Relaxed structures from a DFT study of SiMe3(OH) adsorbed on hydroxylated anatase TiO2(001), with 4.7 terminal OH per nm²

They can include metastable forms and reference structures, such as a clean host or a free molecule. Learned potentials proposed many of the starting structures, and made any amorphous part.

A slab (C3H22O79SiTi36), relaxed in r2SCAN+rVV10 with the first 63 atoms held:
141
Lattice="11.3252 0 0 0 11.3252 0 0 0 33" pbc="T T F"
H 8.209 0.358 5
H 1.219 0.565 5.51
H 5.074 3.08 5.616
O 7.602 0.597 5.709
H 11.316 2.146 5.725
O 0.296 0.587 5.818
O 3.492 0.589 5.821
H 3.692 1.567 5.768
H 7.426 2.144 5.76
O 11.254 3.138 5.788
O 4.137 3.077 5.883
O 7.269 3.125 5.881
O 0.017 5.879 6.621
O 3.733 5.895 6.627
O 7.56 5.909 6.598
O 11.28 9.149 6.622
O 3.805 9.166 6.598
O 7.571 9.197 6.658
Ti 11.31 4.165 7.205
Ti 3.755 10.856 7.22
Ti 7.536 10.867 7.233
Ti 3.772 4.221 7.28
Ti 7.527 4.213 7.252
Ti 11.322 10.812 7.269
Ti -0.001 7.499 7.414
Ti 3.772 7.538 7.405
Ti 7.549 7.511 7.417
O 9.453 11.131 7.65
O 5.666 11.151 7.643
O 1.909 3.917 7.657
O 9.411 4.004 7.693
O 5.644 4.198 7.778
O 5.663 7.532 7.775
O 9.434 7.519 7.785
O 1.884 7.566 7.78
O 1.871 10.9 7.752
O 3.765 3.738 9.233
O 7.541 3.722 9.218
O 11.323 3.737 9.187
O 7.551 11.246 9.197
O 11.315 11.25 9.237
O 3.781 11.277 9.204
O 3.774 7.502 9.328
O 7.546 7.479 9.333
O 11.324 7.494 9.337
Ti 1.874 3.714 9.639
Ti 9.431 3.734 9.633
Ti 5.655 11.305 9.639
Ti 9.438 11.298 9.65
Ti 5.659 3.75 9.663
Ti 1.887 7.501 9.727
Ti 5.658 7.518 9.728
Ti 9.437 7.51 9.728
Ti 1.89 11.271 9.658
O 1.877 1.839 10.058
O 5.665 1.846 10.059
O 9.434 1.844 10.06
O 1.883 5.615 10.093
O 5.657 5.631 10.125
O 9.435 5.617 10.103
O 1.894 9.389 10.119
O 5.66 9.404 10.093
O 9.427 9.398 10.096
O 5.648 11.295 11.628
O 9.426 11.286 11.621
O 1.88 3.722 11.67
O 5.657 3.725 11.691
O 9.431 3.72 11.683
O 1.875 7.513 11.665
O 5.66 7.516 11.695
O 9.437 7.505 11.691
O 1.895 11.293 11.658
Ti 1.881 9.415 12.039
Ti 5.657 9.415 12.03
Ti 9.431 9.407 12.029
Ti 5.657 1.847 12.105
Ti 9.423 1.846 12.081
Ti 1.885 1.865 12.101
Ti 1.879 5.617 12.093
Ti 5.664 5.597 12.124
Ti 9.437 5.59 12.129
O 3.769 9.39 12.431
O 7.544 9.394 12.422
O 11.319 9.397 12.43
O -0.001 1.802 12.52
O 7.543 1.821 12.509
O -0.001 5.588 12.543
O 3.773 5.611 12.528
O 3.762 1.826 12.556
O 7.543 5.613 12.577
O 9.429 1.548 14.014
O 1.893 6.079 13.977
O 1.882 9.407 13.992
O 9.429 9.449 13.979
O 5.657 9.456 13.977
O 5.674 1.617 14.058
O 1.86 1.754 14.105
O 5.627 5.814 14.104
O 9.457 5.845 14.079
Ti 3.771 9.419 14.345
Ti 7.545 9.387 14.344
Ti 11.318 9.41 14.35
Ti 0 1.421 14.486
Ti 3.772 1.446 14.535
Ti 7.56 1.373 14.495
Ti 0.015 6.097 14.512
Ti 3.765 6.102 14.479
Ti 7.552 6.043 14.552
O 3.808 7.782 15.129
O 7.534 7.765 15.132
O 0.017 11.079 15.116
O 3.737 11.083 15.11
O 11.289 7.794 15.152
O 7.528 11.037 15.15
O 11.014 2.54 15.929
O 0.316 5.024 15.897
O 3.385 4.954 15.869
O 3.869 2.425 16.036
O 7.697 2.433 15.965
H 7.633 4.005 16.016
H 0.093 4.051 15.974
O 7.575 5.002 15.959
H 3.759 3.418 16.054
H 2.438 4.967 16.109
H 10.101 2.525 16.257
H 7.047 2.132 16.693
H 5.689 9.881 16.89
H 5.083 1.854 17.203
O 5.935 1.607 17.618
H 4.184 10.282 17.725
H 8.356 11.151 17.77
C 5.254 10.115 17.864
H 5.375 9.236 18.503
Si 6.086 0.275 18.62
C 7.923 0.03 18.752
H 8.413 0.918 19.161
H 8.165 10.513 19.404
H 4.247 0.879 20.16
C 5.315 0.672 20.266
H 5.781 1.55 20.718
H 5.422 11.163 20.963

A slab (C3H22O79SiTi36), relaxed in r2SCAN+rVV10 with the first 63 atoms held:
141
Lattice="11.3252 0 0 0 11.3252 0 0 0 33" pbc="T T F"
H 8.209 0.358 5
H 1.219 0.565 5.51
H 5.074 3.08 5.616
O 7.602 0.597 5.709
H 11.316 2.146 5.725
O 0.296 0.587 5.818
O 3.492 0.589 5.821
H 3.692 1.567 5.768
H 7.426 2.144 5.76
O 11.254 3.138 5.788
O 4.137 3.077 5.883
O 7.269 3.125 5.881
O 0.017 5.879 6.621
O 3.733 5.895 6.627
O 7.56 5.909 6.598
O 11.28 9.149 6.622
O 3.805 9.166 6.598
O 7.571 9.197 6.658
Ti 11.31 4.165 7.205
Ti 3.755 10.856 7.22
Ti 7.536 10.867 7.233
Ti 3.772 4.221 7.28
Ti 7.527 4.213 7.252
Ti 11.322 10.812 7.269
Ti -0.001 7.499 7.414
Ti 3.772 7.538 7.405
Ti 7.549 7.511 7.417
O 9.453 11.131 7.65
O 5.666 11.151 7.643
O 1.909 3.917 7.657
O 9.411 4.004 7.693
O 5.644 4.198 7.778
O 5.663 7.532 7.775
O 9.434 7.519 7.785
O 1.884 7.566 7.78
O 1.871 10.9 7.752
O 3.765 3.738 9.233
O 7.541 3.722 9.218
O 11.323 3.737 9.187
O 7.551 11.246 9.197
O 11.315 11.25 9.237
O 3.781 11.277 9.204
O 3.774 7.502 9.328
O 7.546 7.479 9.333
O 11.324 7.494 9.337
Ti 1.874 3.714 9.639
Ti 9.431 3.734 9.633
Ti 5.655 11.305 9.639
Ti 9.438 11.298 9.65
Ti 5.659 3.75 9.663
Ti 1.887 7.501 9.727
Ti 5.658 7.518 9.728
Ti 9.437 7.51 9.728
Ti 1.89 11.271 9.658
O 1.877 1.839 10.058
O 5.665 1.846 10.059
O 9.434 1.844 10.06
O 1.883 5.615 10.093
O 5.657 5.631 10.125
O 9.435 5.617 10.103
O 1.894 9.389 10.119
O 5.66 9.404 10.093
O 9.427 9.398 10.096
O 5.632 11.283 11.609
O 9.462 11.293 11.644
O 1.923 3.724 11.653
O 5.666 3.72 11.694
O 9.373 3.725 11.66
O 1.872 7.51 11.675
O 5.658 7.524 11.699
O 9.443 7.504 11.694
O 1.858 11.296 11.669
Ti 5.649 9.41 12.037
Ti 9.469 9.412 12.044
Ti 5.643 1.827 12.077
Ti 1.89 1.872 12.09
Ti 9.416 1.869 12.079
Ti 1.897 5.611 12.083
Ti 5.672 5.591 12.116
Ti 9.425 5.594 12.116
Ti 1.838 9.414 12.057
O 3.751 9.412 12.446
O 7.551 9.415 12.428
O 3.758 1.807 12.527
O 7.535 1.766 12.478
O 11.312 1.884 12.492
O 0 5.537 12.498
O 3.794 5.642 12.511
O 11.317 9.37 12.472
O 7.537 5.651 12.562
O 5.665 1.506 13.995
O 1.911 5.939 13.978
O 1.857 9.372 14.031
O 9.444 9.395 14.005
O 5.655 9.476 13.99
O 9.389 1.826 14.064
O 1.882 1.883 14.1
O 5.639 5.741 14.12
O 9.446 5.724 14.069
Ti 3.753 9.425 14.344
Ti 7.547 9.396 14.327
Ti 0.006 1.583 14.447
Ti 3.778 1.45 14.521
Ti 7.544 1.4 14.452
Ti 0.019 5.938 14.461
Ti 3.784 6.076 14.476
Ti 11.306 9.362 14.47
Ti 7.558 6.029 14.557
O 11.323 11.227 14.804
O 11.291 7.62 15.008
O 3.813 7.76 15.098
O 7.538 7.751 15.1
O 3.692 11.082 15.122
O 7.617 11.064 15.103
O 4.059 2.475 15.948
O 7.26 2.489 15.925
O 0.322 4.94 15.917
O 3.422 4.967 15.911
H 3.874 3.457 16.008
O 7.602 5.056 16.026
O 11.116 2.451 16.105
H 0.142 3.967 16.072
H 7.545 4.065 16.064
H 2.468 4.92 16.114
H 6.333 2.466 16.222
H 10.235 2.444 16.496
O 11.199 9.558 16.599
H 11.209 10.504 16.784
H 1.675 7.09 17.071
H 9.935 6.544 17.193
H 8.859 7.894 17.556
C 9.765 7.375 17.877
C 1.527 7.657 17.99
Si 11.214 8.521 17.97
H 2.354 8.365 18.088
H 1.584 6.955 18.825
H 9.569 6.952 18.866
C 11.042 9.709 19.396
H 10.085 10.237 19.363
H 0.518 10.453 19.408
H 11.084 9.171 20.346

A slab (C3H22O79SiTi36), relaxed in r2SCAN+rVV10 with the first 63 atoms held:
141
Lattice="11.3252 0 0 0 11.3252 0 0 0 33" pbc="T T F"
H 8.209 0.358 5
H 1.219 0.565 5.51
H 5.074 3.08 5.616
O 7.602 0.597 5.709
H 11.316 2.146 5.725
O 0.296 0.587 5.818
O 3.492 0.589 5.821
H 3.692 1.567 5.768
H 7.426 2.144 5.76
O 11.254 3.138 5.788
O 4.137 3.077 5.883
O 7.269 3.125 5.881
O 0.017 5.879 6.621
O 3.733 5.895 6.627
O 7.56 5.909 6.598
O 11.28 9.149 6.622
O 3.805 9.166 6.598
O 7.571 9.197 6.658
Ti 11.31 4.165 7.205
Ti 3.755 10.856 7.22
Ti 7.536 10.867 7.233
Ti 3.772 4.221 7.28
Ti 7.527 4.213 7.252
Ti 11.322 10.812 7.269
Ti -0.001 7.499 7.414
Ti 3.772 7.538 7.405
Ti 7.549 7.511 7.417
O 9.453 11.131 7.65
O 5.666 11.151 7.643
O 1.909 3.917 7.657
O 9.411 4.004 7.693
O 5.644 4.198 7.778
O 5.663 7.532 7.775
O 9.434 7.519 7.785
O 1.884 7.566 7.78
O 1.871 10.9 7.752
O 3.765 3.738 9.233
O 7.541 3.722 9.218
O 11.323 3.737 9.187
O 7.551 11.246 9.197
O 11.315 11.25 9.237
O 3.781 11.277 9.204
O 3.774 7.502 9.328
O 7.546 7.479 9.333
O 11.324 7.494 9.337
Ti 1.874 3.714 9.639
Ti 9.431 3.734 9.633
Ti 5.655 11.305 9.639
Ti 9.438 11.298 9.65
Ti 5.659 3.75 9.663
Ti 1.887 7.501 9.727
Ti 5.658 7.518 9.728
Ti 9.437 7.51 9.728
Ti 1.89 11.271 9.658
O 1.877 1.839 10.058
O 5.665 1.846 10.059
O 9.434 1.844 10.06
O 1.883 5.615 10.093
O 5.657 5.631 10.125
O 9.435 5.617 10.103
O 1.894 9.389 10.119
O 5.66 9.404 10.093
O 9.427 9.398 10.096
O 5.633 11.283 11.608
O 9.463 11.294 11.644
O 1.924 3.724 11.653
O 5.667 3.72 11.694
O 9.373 3.725 11.66
O 1.874 7.51 11.674
O 5.659 7.524 11.699
O 9.444 7.504 11.694
O 1.859 11.296 11.669
Ti 5.652 9.41 12.037
Ti 9.471 9.412 12.045
Ti 5.643 1.827 12.076
Ti 1.89 1.873 12.091
Ti 9.416 1.869 12.079
Ti 1.897 5.611 12.083
Ti 5.673 5.59 12.116
Ti 9.424 5.594 12.115
Ti 1.841 9.414 12.056
O 3.754 9.413 12.446
O 7.553 9.416 12.428
O 3.759 1.808 12.527
O 7.536 1.767 12.479
O 11.312 1.885 12.492
O 0 5.537 12.498
O 3.794 5.641 12.512
O 11.32 9.368 12.471
O 7.537 5.652 12.561
O 5.664 1.498 13.992
O 1.911 5.942 13.979
O 1.86 9.37 14.031
O 9.447 9.394 14.006
O 5.658 9.477 13.991
O 9.389 1.831 14.066
O 1.883 1.88 14.1
O 5.64 5.74 14.12
O 9.445 5.722 14.069
Ti 3.758 9.425 14.344
Ti 7.551 9.397 14.328
Ti 0.005 1.583 14.447
Ti 3.779 1.448 14.52
Ti 7.544 1.401 14.452
Ti 0.018 5.937 14.461
Ti 3.784 6.075 14.474
Ti 11.313 9.36 14.469
Ti 7.559 6.029 14.558
O 11.315 11.226 14.799
O 11.284 7.619 15.009
O 3.816 7.759 15.098
O 7.54 7.751 15.101
O 3.691 11.08 15.124
O 7.621 11.066 15.103
O 4.068 2.476 15.944
O 7.247 2.493 15.919
O 0.319 4.936 15.915
O 3.422 4.964 15.908
H 3.878 3.457 16.003
O 7.602 5.059 16.028
O 11.127 2.444 16.11
H 0.141 3.963 16.073
H 7.541 4.067 16.065
H 2.468 4.913 16.109
H 6.316 2.473 16.206
H 10.253 2.426 16.517
O 11.27 9.561 16.6
H 11.293 10.508 16.781
H 1.711 7.068 17.039
H 9.954 6.584 17.202
H 8.913 7.949 17.611
C 9.817 7.409 17.901
C 1.585 7.631 17.964
Si 11.29 8.526 17.971
H 2.427 8.321 18.055
H 1.64 6.921 18.794
H 9.638 6.975 18.889
C 11.169 9.718 19.398
H 10.224 10.268 19.385
H 0.661 10.443 19.394
H 11.218 9.181 20.348

A slab (C3H22O79SiTi36), relaxed in r2SCAN+rVV10 with the first 63 atoms held:
141
Lattice="11.3252 0 0 0 11.3252 0 0 0 33" pbc="T T F"
H 8.209 0.358 5
H 1.219 0.565 5.51
H 5.074 3.08 5.616
O 7.602 0.597 5.709
H 11.316 2.146 5.725
O 0.296 0.587 5.818
O 3.492 0.589 5.821
H 3.692 1.567 5.768
H 7.426 2.144 5.76
O 11.254 3.138 5.788
O 4.137 3.077 5.883
O 7.269 3.125 5.881
O 0.017 5.879 6.621
O 3.733 5.895 6.627
O 7.56 5.909 6.598
O 11.28 9.149 6.622
O 3.805 9.166 6.598
O 7.571 9.197 6.658
Ti 11.31 4.165 7.205
Ti 3.755 10.856 7.22
Ti 7.536 10.867 7.233
Ti 3.772 4.221 7.28
Ti 7.527 4.213 7.252
Ti 11.322 10.812 7.269
Ti -0.001 7.499 7.414
Ti 3.772 7.538 7.405
Ti 7.549 7.511 7.417
O 9.453 11.131 7.65
O 5.666 11.151 7.643
O 1.909 3.917 7.657
O 9.411 4.004 7.693
O 5.644 4.198 7.778
O 5.663 7.532 7.775
O 9.434 7.519 7.785
O 1.884 7.566 7.78
O 1.871 10.9 7.752
O 3.765 3.738 9.233
O 7.541 3.722 9.218
O 11.323 3.737 9.187
O 7.551 11.246 9.197
O 11.315 11.25 9.237
O 3.781 11.277 9.204
O 3.774 7.502 9.328
O 7.546 7.479 9.333
O 11.324 7.494 9.337
Ti 1.874 3.714 9.639
Ti 9.431 3.734 9.633
Ti 5.655 11.305 9.639
Ti 9.438 11.298 9.65
Ti 5.659 3.75 9.663
Ti 1.887 7.501 9.727
Ti 5.658 7.518 9.728
Ti 9.437 7.51 9.728
Ti 1.89 11.271 9.658
O 1.877 1.839 10.058
O 5.665 1.846 10.059
O 9.434 1.844 10.06
O 1.883 5.615 10.093
O 5.657 5.631 10.125
O 9.435 5.617 10.103
O 1.894 9.389 10.119
O 5.66 9.404 10.093
O 9.427 9.398 10.096
O 5.641 11.287 11.607
O 9.448 11.294 11.637
O 1.876 3.722 11.671
O 5.668 3.721 11.694
O 9.424 3.724 11.68
O 1.884 7.511 11.669
O 5.655 7.516 11.698
O 9.432 7.507 11.687
O 1.879 11.295 11.658
Ti 1.881 9.414 12.041
Ti 5.652 9.41 12.029
Ti 9.436 9.414 12.029
Ti 5.647 1.831 12.078
Ti 1.881 1.863 12.109
Ti 9.44 1.864 12.096
Ti 1.878 5.613 12.097
Ti 5.665 5.59 12.126
Ti 9.435 5.601 12.127
O 3.767 9.41 12.435
O 7.544 9.405 12.416
O 11.321 9.38 12.431
O 3.763 1.839 12.536
O 7.551 1.797 12.499
O 11.317 1.825 12.548
O 3.775 5.613 12.53
O 11.322 5.591 12.542
O 7.54 5.62 12.576
O 5.672 1.455 13.98
O 1.894 6.046 13.989
O 1.88 9.414 13.995
O 9.431 9.421 13.975
O 5.659 9.47 13.978
O 1.887 1.722 14.099
O 9.405 1.695 14.088
O 5.63 5.789 14.113
O 9.45 5.866 14.07
Ti 7.542 9.391 14.333
Ti 3.768 9.429 14.355
Ti 11.317 9.399 14.352
Ti 0.01 1.442 14.533
Ti 3.788 1.422 14.521
Ti 7.544 1.371 14.452
Ti 0.01 6.083 14.517
Ti 3.767 6.099 14.482
Ti 7.555 6.053 14.553
O 3.812 7.779 15.121
O 7.526 7.77 15.126
O 7.588 11.048 15.127
O 11.311 11.085 15.094
O 11.302 7.785 15.157
O 3.739 11.063 15.157
O 4.099 2.49 15.912
O 7.194 2.47 15.93
O 0.251 4.993 15.885
O 3.411 4.962 15.892
O 11.238 2.47 16.026
H 3.871 3.463 15.977
H 0.088 4.006 16.005
H 7.517 4.057 16.038
O 7.6 5.042 15.99
H 6.244 2.477 16.159
H 2.472 4.951 16.151
H 10.547 2.177 16.696
H 9.409 9.889 16.908
H 8.485 1.999 17.135
O 9.287 1.642 17.556
H 10.912 10.314 17.733
H 6.743 11.212 17.719
C 9.841 10.152 17.876
H 9.718 9.293 18.54
Si 9.017 0.338 18.582
C 7.173 0.107 18.7
H 6.679 0.998 19.094
H 6.925 10.599 19.362
H 10.841 0.989 20.109
C 9.776 0.774 20.221
H 9.303 1.657 20.655
H 9.678 11.278 20.934
